Relaxed structures from a DFT study of Fe at the Σ5 (310)[001] symmetric tilt grain boundary in bcc Mo

They can include metastable forms and reference structures, such as a clean host or a free molecule. Learned potentials proposed many of the starting structures, and made any amorphous part.

A periodic cell (FeMo129, net moment 2.8 μB), relaxed in r2SCAN with the first 15 atoms held:
130
Lattice="7.8769 4.9818 0 -7.8769 4.9818 0 0 0 26.3914" pbc="T T T"
Mo -4.726 4.444 0
Mo -1.575 4.444 0
Mo 1.575 4.444 0
Mo 4.726 4.444 0
Mo 0 9.426 0
Mo -1.998 1.502 1.194
Mo 1.153 1.502 1.194
Mo -3.573 6.484 1.194
Mo -0.422 6.484 1.194
Mo 2.728 6.484 1.194
Mo -1.153 1.502 25.198
Mo 1.998 1.502 25.198
Mo -2.728 6.484 25.198
Mo 0.422 6.484 25.198
Mo 3.573 6.484 25.198
Mo -3.468 3.5 2.117
Mo -0.317 3.5 2.117
Mo 2.834 3.5 2.118
Mo -1.893 8.482 2.117
Mo 1.258 8.482 2.118
Mo -0.334 0.49 3.116
Mo -5.06 5.472 3.114
Mo -1.909 5.473 3.117
Mo 1.241 5.471 3.113
Mo 4.392 5.471 3.115
Mo -1.899 2.5 4.121
Mo 1.252 2.5 4.122
Mo -3.475 7.48 4.123
Mo -0.324 7.48 4.122
Mo 2.827 7.482 4.122
Mo -6.624 4.486 5.109
Mo -3.473 4.486 5.109
Mo -0.323 4.485 5.107
Mo 2.829 4.485 5.109
Mo 5.98 4.484 5.107
Mo -0.323 1.493 6.102
Mo -5.047 6.474 6.1
Mo -1.898 6.478 6.11
Mo 1.252 6.475 6.098
Mo 4.402 6.475 6.101
Mo -5.048 3.493 7.112
Mo -1.898 3.494 7.109
Mo 1.255 3.491 7.111
Mo 4.405 3.492 7.109
Mo -0.324 8.473 7.106
Mo -6.617 5.485 8.107
Mo -3.47 5.489 8.113
Mo -0.319 5.484 8.104
Mo 2.832 5.484 8.102
Mo 5.982 5.485 8.105
Mo -3.468 2.489 9.086
Mo -0.318 2.489 9.089
Mo 2.837 2.485 9.091
Mo -1.895 7.482 9.118
Mo 1.256 7.465 9.083
Mo -5.05 4.496 10.095
Mo -1.905 4.493 10.097
Mo 1.258 4.491 10.09
Mo 4.405 4.501 10.094
Mo -0.316 9.485 10.077
Mo -1.878 1.46 11.104
Mo 1.274 1.489 11.099
Mo -3.427 6.491 11.126
Mo -0.307 6.472 11.087
Mo 2.844 6.465 11.09
Fe -1.921 8.473 11.942
Mo -3.565 3.466 12.002
Mo -0.405 3.49 11.997
Mo 2.773 3.483 11.994
Mo 1.146 8.463 11.995
Mo -0.017 0.519 13.189
Mo -4.724 5.51 13.193
Mo -1.584 5.529 13.176
Mo 1.573 5.508 13.193
Mo 4.741 5.472 13.203
Mo -1.196 8.426 14.333
Mo -2.733 3.467 14.384
Mo 0.415 3.462 14.38
Mo 3.564 3.453 14.383
Mo 1.997 8.442 14.38
Mo -1.271 1.464 15.294
Mo 1.883 1.464 15.303
Mo -2.845 6.444 15.31
Mo 3.464 6.447 15.283
Mo 0.301 6.459 15.284
Mo -4.402 4.478 16.297
Mo -1.245 4.479 16.299
Mo 1.903 4.483 16.295
Mo 5.059 4.472 16.292
Mo 0.315 9.454 16.277
Mo -2.831 2.468 17.301
Mo 0.32 2.468 17.303
Mo 3.471 2.47 17.308
Mo -1.254 7.455 17.298
Mo 1.893 7.455 17.302
Mo -5.979 5.47 18.289
Mo -2.826 5.468 18.293
Mo 0.324 5.471 18.288
Mo 3.475 5.47 18.283
Mo 6.625 5.469 18.284
Mo -4.402 3.48 19.281
Mo -1.252 3.479 19.281
Mo 1.899 3.482 19.283
Mo 5.051 3.479 19.282
Mo 0.324 8.463 19.276
Mo 0.324 1.482 20.291
Mo -4.403 6.464 20.291
Mo -1.251 6.464 20.29
Mo 1.899 6.464 20.291
Mo 5.05 6.464 20.291
Mo -5.975 4.475 21.285
Mo -2.823 4.474 21.286
Mo 0.327 4.475 21.285
Mo 3.477 4.476 21.284
Mo 6.628 4.475 21.284
Mo -1.248 2.491 22.27
Mo 1.903 2.491 22.27
Mo -2.823 7.473 22.27
Mo 0.328 7.474 22.269
Mo 3.478 7.473 22.27
Mo 0.335 0.484 23.277
Mo -4.391 5.466 23.278
Mo -1.24 5.467 23.277
Mo 1.91 5.466 23.277
Mo 5.061 5.467 23.278
Mo -2.833 3.497 24.277
Mo 0.318 3.497 24.277
Mo 3.469 3.497 24.276
Mo -1.258 8.479 24.277
Mo 1.893 8.478 24.277

A periodic cell (FeMo129, net moment 2.7 μB), relaxed in r2SCAN with the first 15 atoms held:
130
Lattice="7.8769 4.9818 0 -7.8769 4.9818 0 0 0 26.3914" pbc="T T T"
Mo -4.726 4.444 0
Mo -1.575 4.444 0
Mo 1.575 4.444 0
Mo 4.726 4.444 0
Mo 0 9.426 0
Mo -1.998 1.502 1.194
Mo 1.153 1.502 1.194
Mo -3.573 6.484 1.194
Mo -0.422 6.484 1.194
Mo 2.728 6.484 1.194
Mo -1.153 1.502 25.198
Mo 1.998 1.502 25.198
Mo -2.728 6.484 25.198
Mo 0.422 6.484 25.198
Mo 3.573 6.484 25.198
Mo -3.473 3.495 2.116
Mo -0.322 3.495 2.115
Mo 2.829 3.496 2.116
Mo -1.897 8.478 2.116
Mo 1.254 8.478 2.114
Mo -0.339 0.483 3.114
Mo -5.066 5.464 3.114
Mo -1.915 5.464 3.114
Mo 1.236 5.465 3.114
Mo 4.387 5.465 3.114
Mo -1.907 2.49 4.121
Mo 1.245 2.491 4.122
Mo -3.483 7.472 4.12
Mo -0.332 7.472 4.122
Mo 2.819 7.472 4.12
Mo -6.633 4.473 5.103
Mo -3.483 4.475 5.11
Mo -0.333 4.473 5.105
Mo 2.818 4.473 5.108
Mo 5.969 4.474 5.107
Mo -0.334 1.479 6.101
Mo -5.061 6.462 6.096
Mo -1.911 6.462 6.097
Mo 1.239 6.461 6.099
Mo 4.391 6.462 6.099
Mo -5.061 3.478 7.107
Mo -1.91 3.479 7.107
Mo 1.239 3.479 7.106
Mo 4.392 3.478 7.106
Mo -0.332 8.46 7.106
Mo -6.635 5.465 8.098
Mo -3.484 5.476 8.118
Mo -0.331 5.464 8.102
Mo 2.82 5.47 8.107
Mo 5.968 5.47 8.103
Mo -3.483 2.463 9.088
Mo -0.331 2.466 9.084
Mo 2.819 2.469 9.084
Mo 1.24 7.447 9.082
Mo -1.901 7.456 9.076
Mo -5.069 4.472 10.085
Mo -1.921 4.476 10.083
Mo 1.238 4.479 10.094
Mo 4.377 4.455 10.093
Mo -0.346 9.457 10.095
Fe -3.458 6.43 11.031
Mo -1.884 1.46 11.093
Mo 1.294 1.463 11.075
Mo -0.353 6.448 11.085
Mo 2.83 6.458 11.101
Mo 2.724 3.446 12.013
Mo -3.564 3.512 11.989
Mo -0.417 3.467 11.996
Mo -2.047 8.405 12.015
Mo 1.142 8.45 12.003
Mo 0.002 0.542 13.184
Mo -1.565 5.5 13.207
Mo 1.576 5.511 13.2
Mo 4.732 5.503 13.182
Mo -4.701 5.572 13.19
Mo -2.729 3.472 14.387
Mo 0.422 3.481 14.388
Mo 3.568 3.496 14.395
Mo -1.151 8.466 14.372
Mo 2.01 8.489 14.369
Mo -1.25 1.485 15.305
Mo 1.903 1.49 15.297
Mo -2.828 6.474 15.289
Mo 0.323 6.471 15.299
Mo 3.472 6.474 15.295
Mo -4.384 4.502 16.296
Mo -1.238 4.498 16.302
Mo 1.913 4.503 16.307
Mo 5.069 4.5 16.303
Mo 0.344 9.482 16.295
Mo -2.818 2.489 17.308
Mo 0.333 2.49 17.309
Mo 3.485 2.491 17.305
Mo -1.24 7.471 17.304
Mo 1.909 7.475 17.301
Mo -5.967 5.488 18.29
Mo -2.816 5.487 18.29
Mo 0.334 5.487 18.292
Mo 3.485 5.488 18.292
Mo 6.636 5.486 18.293
Mo -4.394 3.496 19.284
Mo -1.242 3.494 19.285
Mo 1.909 3.495 19.287
Mo 5.06 3.495 19.284
Mo 0.333 8.477 19.283
Mo 0.332 1.494 20.294
Mo -4.394 6.477 20.294
Mo -1.243 6.477 20.294
Mo 1.908 6.477 20.293
Mo 5.059 6.477 20.294
Mo -5.968 4.485 21.287
Mo -2.817 4.486 21.287
Mo 0.334 4.485 21.288
Mo 3.485 4.486 21.288
Mo 6.636 4.485 21.287
Mo -1.243 2.5 22.273
Mo 1.908 2.499 22.273
Mo -2.818 7.482 22.272
Mo 0.333 7.482 22.272
Mo 3.483 7.483 22.272
Mo 0.338 0.49 23.279
Mo -4.388 5.472 23.279
Mo -1.238 5.472 23.279
Mo 1.913 5.472 23.278
Mo 5.064 5.472 23.279
Mo -2.832 3.5 24.279
Mo 0.319 3.5 24.279
Mo 3.47 3.5 24.278
Mo -1.256 8.482 24.278
Mo 1.895 8.481 24.278

A periodic cell (FeMo130, net moment 0.5 μB), relaxed in r2SCAN with the first 15 atoms held:
131
Lattice="7.8769 4.9818 0 -7.8769 4.9818 0 0 0 26.3914" pbc="T T T"
Mo -4.726 4.444 0
Mo -1.575 4.444 0
Mo 1.575 4.444 0
Mo 4.726 4.444 0
Mo 0 9.426 0
Mo -1.998 1.502 1.194
Mo 1.153 1.502 1.194
Mo -3.573 6.484 1.194
Mo -0.422 6.484 1.194
Mo 2.728 6.484 1.194
Mo -1.153 1.502 25.198
Mo 1.998 1.502 25.198
Mo -2.728 6.484 25.198
Mo 0.422 6.484 25.198
Mo 3.573 6.484 25.198
Mo -3.458 3.497 2.104
Mo -0.308 3.497 2.101
Mo 2.843 3.497 2.102
Mo -1.883 8.479 2.102
Mo 1.268 8.478 2.1
Mo -0.323 0.487 3.096
Mo -5.05 5.468 3.096
Mo -1.898 5.467 3.099
Mo 1.252 5.467 3.1
Mo 4.402 5.468 3.099
Mo -1.883 2.496 4.101
Mo 1.268 2.497 4.101
Mo -3.458 7.477 4.097
Mo -0.307 7.479 4.102
Mo 2.842 7.48 4.102
Mo -6.604 4.479 5.077
Mo -3.451 4.482 5.085
Mo -0.301 4.484 5.082
Mo 2.849 4.483 5.081
Mo 6 4.482 5.083
Mo -0.295 1.492 6.066
Mo -5.023 6.469 6.064
Mo -1.871 6.472 6.071
Mo 1.277 6.475 6.075
Mo 4.428 6.475 6.07
Mo -5.021 3.49 7.08
Mo -1.87 3.491 7.076
Mo 1.281 3.493 7.074
Mo 4.439 3.489 7.058
Mo -0.29 8.47 7.08
Mo -6.584 5.474 8.048
Mo -3.43 5.481 8.071
Mo -0.286 5.482 8.077
Mo 2.861 5.491 8.068
Mo 6.019 5.487 8.066
Mo -3.436 2.494 9.049
Mo -0.285 2.49 9.046
Mo 2.875 2.483 9.015
Mo -1.844 7.464 9.042
Mo 1.295 7.464 9.065
Mo 1.291 4.495 10.047
Mo 4.484 4.524 9.987
Mo -5.007 4.482 10.06
Mo -1.862 4.49 10.057
Mo -0.279 9.464 10.055
Mo 1.304 1.452 10.957
Mo -3.395 6.439 11.04
Mo -1.837 1.496 11.069
Mo -0.266 6.452 11.087
Mo 2.861 6.475 11.089
Mo 3.023 3.55 11.79
Mo -3.519 3.459 11.99
Mo -0.38 3.478 11.97
Mo -1.907 8.46 11.971
Mo 1.195 8.468 11.992
Mo -0.014 0.543 13.228
Fe 1.58 2.51 13.194
Mo 1.576 5.385 13.194
Mo -4.707 5.524 13.162
Mo -1.591 5.516 13.206
Mo 4.747 5.517 13.187
Mo -2.817 3.475 14.423
Mo 3.532 3.478 14.426
Mo -1.204 8.441 14.402
Mo 1.957 8.466 14.402
Mo 0.135 3.549 14.602
Mo -2.886 6.478 15.322
Mo 0.291 6.475 15.304
Mo 3.418 6.452 15.305
Mo -1.329 1.458 15.35
Mo 1.849 1.452 15.434
Mo -4.448 4.485 16.338
Mo 1.86 4.496 16.346
Mo 5.011 4.492 16.334
Mo 0.28 9.467 16.332
Mo -1.334 4.526 16.404
Mo 3.438 2.492 17.347
Mo -1.289 7.477 17.342
Mo 1.857 7.466 17.328
Mo -2.881 2.482 17.35
Mo 0.279 2.483 17.376
Mo -6.017 5.476 18.346
Mo -2.867 5.487 18.327
Mo 0.29 5.492 18.325
Mo 3.438 5.484 18.316
Mo 6.582 5.483 18.323
Mo -4.438 3.49 19.312
Mo -1.289 3.491 19.334
Mo 1.869 3.494 19.318
Mo 5.02 3.492 19.316
Mo 0.294 8.473 19.312
Mo 0.295 1.488 20.328
Mo -4.433 6.475 20.326
Mo -1.279 6.476 20.322
Mo 1.872 6.475 20.317
Mo 5.02 6.473 20.322
Mo -5.997 4.479 21.315
Mo -2.847 4.482 21.309
Mo 0.304 4.483 21.311
Mo 3.454 4.484 21.31
Mo 6.604 4.481 21.308
Mo -1.267 2.496 22.296
Mo 1.884 2.497 22.292
Mo -2.842 7.478 22.291
Mo 0.309 7.48 22.291
Mo 3.458 7.48 22.291
Mo 0.323 0.487 23.296
Mo -4.403 5.469 23.297
Mo -1.252 5.469 23.292
Mo 1.899 5.469 23.292
Mo 5.049 5.467 23.292
Mo -2.843 3.497 24.29
Mo 0.308 3.498 24.293
Mo 3.458 3.497 24.293
Mo -1.268 8.479 24.29
Mo 1.883 8.478 24.294

A periodic cell (FeMo129, net moment 3.1 μB), relaxed in r2SCAN with the first 15 atoms held:
130
Lattice="7.8769 4.9818 0 -7.8769 4.9818 0 0 0 26.3914" pbc="T T T"
Mo -4.726 4.444 0
Mo -1.575 4.444 0
Mo 1.575 4.444 0
Mo 4.726 4.444 0
Mo 0 9.426 0
Mo -1.998 1.502 1.194
Mo 1.153 1.502 1.194
Mo -3.573 6.484 1.194
Mo -0.422 6.484 1.194
Mo 2.728 6.484 1.194
Mo -1.153 1.502 25.198
Mo 1.998 1.502 25.198
Mo -2.728 6.484 25.198
Mo 0.422 6.484 25.198
Mo 3.573 6.484 25.198
Mo -3.471 3.499 2.117
Mo -0.32 3.497 2.115
Mo 2.831 3.498 2.117
Mo -1.896 8.479 2.116
Mo 1.255 8.479 2.117
Mo -0.338 0.486 3.114
Mo -5.065 5.468 3.115
Mo -1.914 5.468 3.113
Mo 1.236 5.467 3.114
Mo 4.388 5.469 3.114
Mo -1.906 2.495 4.122
Mo 1.244 2.493 4.122
Mo -3.481 7.476 4.12
Mo -0.331 7.479 4.127
Mo 2.819 7.476 4.119
Mo -6.633 4.479 5.106
Mo -3.483 4.479 5.108
Mo -0.331 4.479 5.105
Mo 2.82 4.48 5.107
Mo 5.972 4.479 5.104
Mo -0.334 1.486 6.098
Mo -5.057 6.471 6.097
Mo -1.908 6.469 6.096
Mo 1.243 6.47 6.099
Mo 4.39 6.47 6.097
Mo -5.059 3.485 7.106
Mo -1.906 3.489 7.108
Mo 1.243 3.487 7.107
Mo 4.394 3.486 7.105
Mo -0.334 8.475 7.129
Mo -6.636 5.477 8.104
Mo -3.482 5.478 8.1
Mo -0.331 5.469 8.1
Mo 2.821 5.476 8.098
Mo 5.968 5.481 8.09
Mo -0.328 2.45 9.095
Mo -3.479 2.482 9.081
Mo 2.819 2.479 9.083
Mo -1.911 7.457 9.072
Mo 1.244 7.467 9.082
Mo -5.091 4.494 10.082
Mo -1.918 4.492 10.089
Mo 1.245 4.491 10.087
Mo 4.418 4.494 10.08
Fe -0.356 9.472 10.058
Mo -1.881 1.479 11.085
Mo 1.263 1.478 11.095
Mo -3.463 6.469 11.088
Mo -0.319 6.481 11.062
Mo 2.836 6.468 11.083
Mo -3.577 3.481 11.997
Mo -0.415 3.482 11.998
Mo 2.746 3.488 11.994
Mo -1.97 8.472 11.983
Mo 1.152 8.455 11.983
Mo 0.008 0.526 13.183
Mo -4.727 5.524 13.188
Mo -1.574 5.527 13.187
Mo 1.578 5.519 13.184
Mo 4.739 5.508 13.184
Mo -2.728 3.478 14.378
Mo 0.426 3.476 14.383
Mo 3.574 3.468 14.383
Mo -1.156 8.448 14.377
Mo 1.996 8.454 14.367
Mo -1.255 1.476 15.292
Mo 1.894 1.474 15.302
Mo -2.83 6.459 15.305
Mo 0.32 6.46 15.302
Mo 3.472 6.46 15.298
Mo -4.391 4.489 16.298
Mo -1.238 4.489 16.297
Mo 1.913 4.491 16.299
Mo 5.064 4.491 16.298
Mo 0.337 9.471 16.298
Mo -2.82 2.482 17.304
Mo 0.33 2.481 17.305
Mo 3.481 2.482 17.307
Mo -1.245 7.463 17.305
Mo 1.906 7.464 17.303
Mo -5.972 5.478 18.291
Mo -2.82 5.478 18.292
Mo 0.331 5.478 18.291
Mo 3.482 5.479 18.29
Mo 6.632 5.479 18.289
Mo -4.395 3.488 19.284
Mo -1.245 3.488 19.283
Mo 1.906 3.488 19.284
Mo 5.056 3.488 19.284
Mo 0.331 8.47 19.283
Mo 0.331 1.489 20.293
Mo -4.395 6.47 20.293
Mo -1.245 6.471 20.293
Mo 1.906 6.471 20.293
Mo 5.056 6.471 20.293
Mo -5.969 4.48 21.287
Mo -2.819 4.48 21.287
Mo 0.332 4.48 21.287
Mo 3.483 4.481 21.287
Mo 6.634 4.481 21.286
Mo -1.245 2.496 22.271
Mo 1.906 2.496 22.272
Mo -2.82 7.478 22.272
Mo 0.331 7.478 22.272
Mo 3.482 7.478 22.272
Mo 0.337 0.488 23.279
Mo -4.389 5.469 23.278
Mo -1.238 5.469 23.278
Mo 1.912 5.469 23.279
Mo 5.063 5.47 23.278
Mo -2.832 3.498 24.278
Mo 0.319 3.498 24.277
Mo 3.47 3.498 24.278
Mo -1.257 8.48 24.278
Mo 1.894 8.48 24.278

A periodic cell (FeMo129, net moment 2.8 μB), relaxed in r2SCAN with the first 15 atoms held:
130
Lattice="7.8769 4.9818 0 -7.8769 4.9818 0 0 0 26.3914" pbc="T T T"
Mo -4.726 4.444 0
Mo -1.575 4.444 0
Mo 1.575 4.444 0
Mo 4.726 4.444 0
Mo 0 9.426 0
Mo -1.998 1.502 1.194
Mo 1.153 1.502 1.194
Mo -3.573 6.484 1.194
Mo -0.422 6.484 1.194
Mo 2.728 6.484 1.194
Mo -1.153 1.502 25.198
Mo 1.998 1.502 25.198
Mo -2.728 6.484 25.198
Mo 0.422 6.484 25.198
Mo 3.573 6.484 25.198
Mo -3.471 3.498 2.116
Mo -0.321 3.498 2.117
Mo 2.83 3.499 2.117
Mo -1.897 8.48 2.116
Mo 1.255 8.481 2.117
Mo -0.34 0.487 3.114
Mo -5.066 5.469 3.114
Mo -1.915 5.469 3.114
Mo 1.236 5.469 3.114
Mo 4.387 5.469 3.114
Mo -1.908 2.497 4.121
Mo 1.243 2.497 4.121
Mo -3.483 7.479 4.122
Mo -0.332 7.478 4.121
Mo 2.819 7.478 4.121
Mo -6.634 4.483 5.106
Mo -3.483 4.481 5.106
Mo -0.332 4.481 5.107
Mo 2.818 4.482 5.107
Mo 5.969 4.482 5.105
Mo -0.336 1.49 6.101
Mo -5.062 6.473 6.101
Mo -1.911 6.471 6.098
Mo 1.24 6.471 6.099
Mo 4.39 6.471 6.1
Mo -5.063 3.489 7.108
Mo -1.911 3.49 7.113
Mo 1.238 3.49 7.109
Mo 4.39 3.489 7.111
Mo -0.335 8.47 7.109
Mo -6.637 5.481 8.104
Mo -3.484 5.479 8.101
Mo -0.335 5.481 8.105
Mo 2.816 5.479 8.106
Mo 5.968 5.479 8.103
Mo -3.484 2.48 9.084
Mo -0.332 2.485 9.093
Mo 2.816 2.485 9.087
Mo -1.905 7.463 9.086
Mo 1.245 7.465 9.083
Mo -5.072 4.491 10.091
Mo -1.922 4.495 10.103
Mo 1.226 4.495 10.098
Mo 4.385 4.492 10.095
Mo -0.345 9.472 10.093
Mo -1.894 1.48 11.097
Mo 1.252 1.479 11.093
Mo -3.475 6.455 11.084
Mo -0.33 6.462 11.098
Mo 2.832 6.463 11.095
Mo -3.574 3.472 12.014
Mo -0.449 3.491 12.022
Mo 2.723 3.48 12.005
Mo -2.004 8.442 12.009
Mo 1.143 8.447 12.008
Mo 0.007 0.531 13.191
Mo -4.7 5.499 13.205
Mo 1.554 5.5 13.186
Mo 4.724 5.511 13.198
Fe -1.574 5.562 13.195
Mo -2.699 3.49 14.372
Mo 0.426 3.47 14.38
Mo 3.586 3.462 14.386
Mo -1.144 8.439 14.384
Mo 2.006 8.458 14.388
Mo -1.254 1.48 15.295
Mo 1.897 1.481 15.298
Mo -2.817 6.461 15.295
Mo 0.327 6.455 15.308
Mo 3.477 6.461 15.299
Mo -4.377 4.497 16.295
Mo -1.229 4.496 16.29
Mo 1.921 4.492 16.301
Mo 5.07 4.492 16.299
Mo 0.341 9.476 16.297
Mo -2.817 2.486 17.298
Mo 0.335 2.482 17.308
Mo 3.483 2.485 17.309
Mo -1.244 7.464 17.306
Mo 1.911 7.468 17.304
Mo -5.964 5.48 18.287
Mo -2.814 5.482 18.29
Mo 0.335 5.48 18.293
Mo 3.488 5.482 18.29
Mo 6.637 5.481 18.291
Mo -4.39 3.49 19.284
Mo -1.241 3.491 19.279
Mo 1.911 3.49 19.285
Mo 5.061 3.489 19.283
Mo 0.335 8.472 19.281
Mo 0.334 1.49 20.293
Mo -4.392 6.472 20.292
Mo -1.241 6.472 20.294
Mo 1.91 6.473 20.291
Mo 5.061 6.472 20.291
Mo -5.966 4.482 21.286
Mo -2.816 4.481 21.285
Mo 0.334 4.481 21.287
Mo 3.486 4.483 21.286
Mo 6.636 4.481 21.287
Mo -1.242 2.497 22.271
Mo 1.909 2.497 22.271
Mo -2.817 7.478 22.271
Mo 0.334 7.479 22.27
Mo 3.485 7.479 22.272
Mo 0.339 0.488 23.278
Mo -4.387 5.47 23.277
Mo -1.237 5.469 23.278
Mo 1.914 5.47 23.278
Mo 5.065 5.47 23.278
Mo -2.831 3.498 24.277
Mo 0.32 3.498 24.278
Mo 3.471 3.498 24.277
Mo -1.255 8.48 24.278
Mo 1.896 8.48 24.277

A periodic cell (FeMo130, net moment 1.4 μB), relaxed in r2SCAN with the first 15 atoms held:
131
Lattice="7.8769 4.9818 0 -7.8769 4.9818 0 0 0 26.3914" pbc="T T T"
Mo -4.726 4.444 0
Mo -1.575 4.444 0
Mo 1.575 4.444 0
Mo 4.726 4.444 0
Mo 0 9.426 0
Mo -1.998 1.502 1.194
Mo 1.153 1.502 1.194
Mo -3.573 6.484 1.194
Mo -0.422 6.484 1.194
Mo 2.728 6.484 1.194
Mo -1.153 1.502 25.198
Mo 1.998 1.502 25.198
Mo -2.728 6.484 25.198
Mo 0.422 6.484 25.198
Mo 3.573 6.484 25.198
Mo -3.49 3.487 2.103
Mo -0.339 3.487 2.101
Mo 2.812 3.487 2.102
Mo -1.914 8.469 2.103
Mo 1.236 8.468 2.101
Mo -0.369 0.47 3.095
Mo -5.095 5.452 3.094
Mo -1.943 5.452 3.095
Mo 1.207 5.452 3.098
Mo 4.358 5.451 3.098
Mo -1.952 2.474 4.103
Mo 1.199 2.473 4.101
Mo -3.526 7.456 4.103
Mo -0.376 7.457 4.105
Mo 2.775 7.454 4.102
Mo -6.692 4.45 5.074
Mo -3.54 4.453 5.078
Mo -0.387 4.452 5.077
Mo 2.765 4.455 5.081
Mo 5.912 4.455 5.084
Mo -0.403 1.456 6.067
Mo -5.126 6.438 6.068
Mo -1.976 6.438 6.065
Mo 1.176 6.439 6.073
Mo 4.326 6.437 6.077
Mo -5.142 3.446 7.074
Mo -1.995 3.45 7.078
Mo 1.161 3.455 7.07
Mo 4.314 3.45 7.082
Mo -0.415 8.429 7.082
Mo -6.733 5.426 8.037
Mo -0.419 5.427 8.049
Mo -3.577 5.427 8.055
Mo 2.737 5.433 8.073
Mo 5.874 5.436 8.073
Mo 2.719 2.442 9.028
Mo -0.458 2.456 9.025
Mo -2.008 7.425 9.035
Mo 1.144 7.415 9.049
Mo -3.591 2.431 9.063
Mo -5.21 4.399 10.037
Mo -2.039 4.433 10.064
Mo 1.161 4.44 10.055
Mo 4.293 4.418 10.092
Mo -0.466 9.396 10.075
Mo 1.046 1.493 10.877
Mo -2.013 1.449 11.048
Mo -3.607 6.355 10.991
Mo -0.418 6.357 10.97
Mo 2.751 6.398 11.053
Mo -0.503 3.493 11.996
Mo 2.658 3.329 12.063
Mo -3.764 3.483 12.052
Mo 0.925 8.229 12.085
Mo -2.146 8.337 12.062
Fe -5.707 5.331 12.549
Mo -0.207 0.6 13.122
Mo 1.678 5.508 13.237
Mo 4.704 5.527 13.172
Mo -1.201 5.656 13.307
Mo -3.786 5.922 13.575
Mo -2.591 3.511 14.378
Mo 0.521 3.464 14.383
Mo -1.111 8.539 14.421
Mo 2.142 8.561 14.389
Mo 3.624 3.568 14.46
Mo 2.038 1.514 15.278
Mo 0.468 6.547 15.349
Mo 3.576 6.542 15.332
Mo -1.167 1.522 15.354
Mo -2.6 6.582 15.568
Mo -4.252 4.542 16.336
Mo 1.999 4.543 16.341
Mo 0.458 9.535 16.307
Mo -1.102 4.513 16.351
Mo 5.155 4.57 16.372
Mo -2.721 2.541 17.345
Mo 0.432 2.524 17.338
Mo 2.016 7.521 17.337
Mo 3.562 2.543 17.376
Mo -1.111 7.533 17.381
Mo -5.878 5.53 18.313
Mo 0.433 5.523 18.332
Mo 3.57 5.532 18.327
Mo 6.727 5.524 18.329
Mo -2.721 5.513 18.373
Mo -4.311 3.53 19.316
Mo -1.16 3.522 19.32
Mo 1.982 3.527 19.319
Mo 5.137 3.532 19.333
Mo 0.423 8.517 19.318
Mo 0.399 1.523 20.322
Mo -4.332 6.504 20.329
Mo -1.175 6.505 20.332
Mo 1.973 6.504 20.323
Mo 5.123 6.507 20.322
Mo -5.914 4.509 21.308
Mo -2.764 4.502 21.323
Mo 0.388 4.507 21.312
Mo 3.536 4.51 21.312
Mo 6.688 4.509 21.314
Mo -1.199 2.517 22.292
Mo 1.95 2.517 22.292
Mo -2.776 7.498 22.296
Mo 0.378 7.501 22.292
Mo 3.527 7.5 22.291
Mo 0.366 0.502 23.292
Mo -4.36 5.483 23.295
Mo -1.208 5.483 23.298
Mo 1.942 5.483 23.294
Mo 5.093 5.483 23.292
Mo -2.817 3.502 24.295
Mo 0.335 3.503 24.292
Mo 3.487 3.505 24.289
Mo -1.239 8.486 24.291
Mo 1.911 8.487 24.288
